Relaxed point defects in ErNi3Al9 (R32)

Each is one defect in a periodic cell, named by the atoms that it adds and removes. Nearby atoms may have rearranged, and its site needn't be the most stable one. Unless it was free, the lattice is the bulk crystal's, which may come from another functional.

One interstitial H atom (Al18Er2HNi6), relaxed in r2SCAN with the lattice free:
27
Lattice="-3.5998 -6.2654 -0.0001 -10.8258 -6.2503 -0.0001 -25.2602 -14.584 -9.069" pbc="T T T"
Al -33.686 -20.804 -9.057
Al -30.085 -18.734 -9.049
Al -26.491 -16.651 -9.04
Al -32.507 -22.882 -7.595
Al -28.881 -20.837 -7.634
Al -25.254 -18.737 -7.646
Ni -30.1 -18.767 -6.732
Ni -26.441 -16.65 -6.727
Ni -22.891 -14.524 -6.748
Al -27.697 -18.702 -6.453
Al -24.06 -16.648 -6.337
Al -20.47 -14.576 -6.338
Er -25.336 -18.745 -4.521
Al -22.419 -15.344 -4.514
Er -18.015 -14.519 -4.508
H -16.732 -12.693 -4.514
Al -18.871 -11.676 -4.516
Al -16.544 -10.332 -4.512
Al -20.47 -14.575 -2.692
Al -13.233 -10.398 -2.691
Al -16.872 -12.452 -2.575
Ni -15.614 -10.404 -2.296
Ni -12.067 -8.275 -2.281
Ni -8.451 -6.264 -2.302
Al -18.063 -14.585 -1.383
Al -14.431 -12.495 -1.394
Al -10.847 -10.377 -1.433
